Relaxed surfaces of TaCaN2 (R-3m)

Miller indices refer to the conventional cell with roughly a = 3.1 Å, c = 16.7 Å. A slab's termination, or an adsorbate's site, needn't be the most stable one. Unless it was free, the lattice is the bulk crystal's, which may come from another functional.

A (10-14) slab (4 Ca, 8 N and 4 Ta atoms), relaxed in RPBE:
16
Lattice="3.1968 0 0 0 6.7194 0 0 0 22.1915" pbc="T T F"
Ca 1.598 1.799 7.482
N 0 3.807 7.546
N 0 6.65 7.671
Ta 1.598 5.199 7.862
N 1.598 5.212 9.822
N 1.598 1.55 9.928
Ta 0 0.106 10.031
Ca 0 3.296 9.966
Ta 1.598 1.415 12.16
Ca 1.598 4.944 12.225
N 0 6.69 12.264
N 0 3.028 12.369
Ta 0 3.041 14.329
N 1.598 1.591 14.52
N 1.598 4.433 14.646
Ca 0 6.442 14.709

A (10-14) slab with CO added as an adsorbate (1 C, 8 Ca, 16 N, 1 O and 8 Ta atoms), relaxed in RPBE with the first 16 atoms held:
34
Lattice="6.3935 0 0 0 6.7194 0 0 0 22.1915" pbc="T T F"
Ca 1.598 1.799 6.232
Ca 4.795 1.799 6.232
N 0 3.807 6.296
N 3.197 3.807 6.296
N 0 6.65 6.421
N 3.197 6.65 6.421
Ta 1.598 5.199 6.612
Ta 4.795 5.199 6.612
N 1.598 5.212 8.572
N 4.795 5.212 8.572
N 1.598 1.55 8.678
N 4.795 1.55 8.678
Ca 0 3.296 8.716
Ca 3.197 3.296 8.716
Ta 0 0.106 8.781
Ta 3.197 0.106 8.781
Ta 1.627 1.42 10.914
Ta 4.794 1.405 10.879
Ca 1.611 4.938 10.999
Ca 4.793 4.937 10.999
N 0.008 6.7 11.019
N 3.207 6.684 11.024
N 0.008 3.015 11.089
N 3.196 3.013 11.135
Ta 6.339 2.965 13.032
Ta 3.301 2.954 13.169
N 1.596 1.597 13.259
N 4.813 1.552 13.294
N 4.848 4.399 13.35
N 1.477 4.539 13.338
Ca 0.01 6.456 13.586
Ca 3.204 6.509 13.563
C 2.198 4.332 14.509
O 2.227 5.245 15.403

A (10-14) slab with CO added as an adsorbate (1 C, 8 Ca, 16 N, 1 O and 8 Ta atoms), relaxed in RPBE with the first 16 atoms held:
34
Lattice="6.3935 0 0 0 6.7194 0 0 0 22.1915" pbc="T T F"
Ca 1.598 1.799 6.232
Ca 4.795 1.799 6.232
N 0 3.807 6.296
N 3.197 3.807 6.296
N 0 6.65 6.421
N 3.197 6.65 6.421
Ta 1.598 5.199 6.612
Ta 4.795 5.199 6.612
N 1.598 5.212 8.572
N 4.795 5.212 8.572
N 1.598 1.55 8.678
N 4.795 1.55 8.678
Ca 0 3.296 8.716
Ca 3.197 3.296 8.716
Ta 0 0.106 8.781
Ta 3.197 0.106 8.781
Ta 1.59 1.431 10.943
Ta 4.785 1.431 10.882
Ca 1.592 4.922 10.994
Ca 4.789 4.919 10.982
N 3.195 6.686 11.003
N 6.387 6.69 11.004
N 3.191 3.019 11.144
N 6.392 3.021 11.134
N 1.635 1.541 13.16
Ta 3.249 2.93 13.159
Ta 6.233 3.025 13.159
N 4.785 1.562 13.315
N 4.821 4.442 13.35
N 1.613 4.651 13.359
Ca 0.005 6.495 13.435
Ca 3.244 6.437 13.475
C 1.406 3.862 14.463
O 2.452 3.529 15.184

A (10-14) slab with CO added as an adsorbate (1 C, 8 Ca, 16 N, 1 O and 8 Ta atoms), relaxed in RPBE with the first 16 atoms held:
34
Lattice="6.3935 0 0 0 6.7194 0 0 0 22.1915" pbc="T T F"
Ca 1.598 1.799 6.232
Ca 4.795 1.799 6.232
N 0 3.807 6.296
N 3.197 3.807 6.296
N 0 6.65 6.421
N 3.197 6.65 6.421
Ta 1.598 5.199 6.612
Ta 4.795 5.199 6.612
N 1.598 5.212 8.572
N 4.795 5.212 8.572
N 1.598 1.55 8.678
N 4.795 1.55 8.678
Ca 0 3.296 8.716
Ca 3.197 3.296 8.716
Ta 0 0.106 8.781
Ta 3.197 0.106 8.781
Ta 1.575 1.446 10.928
Ta 4.819 1.447 10.929
Ca 1.584 4.931 10.985
Ca 4.809 4.931 10.985
N 0 6.702 11.021
N 3.197 6.709 10.982
N -0.001 3.027 11.105
N 3.196 3.043 11.108
Ta 3.194 3.058 13.073
N 1.624 1.586 13.233
N 4.77 1.586 13.234
Ta 6.39 3.061 13.175
N 1.624 4.461 13.381
N 4.772 4.461 13.382
Ca 3.198 6.447 13.435
Ca 0.001 6.462 13.466
C 0 2.926 15.463
O 0 2.772 16.613
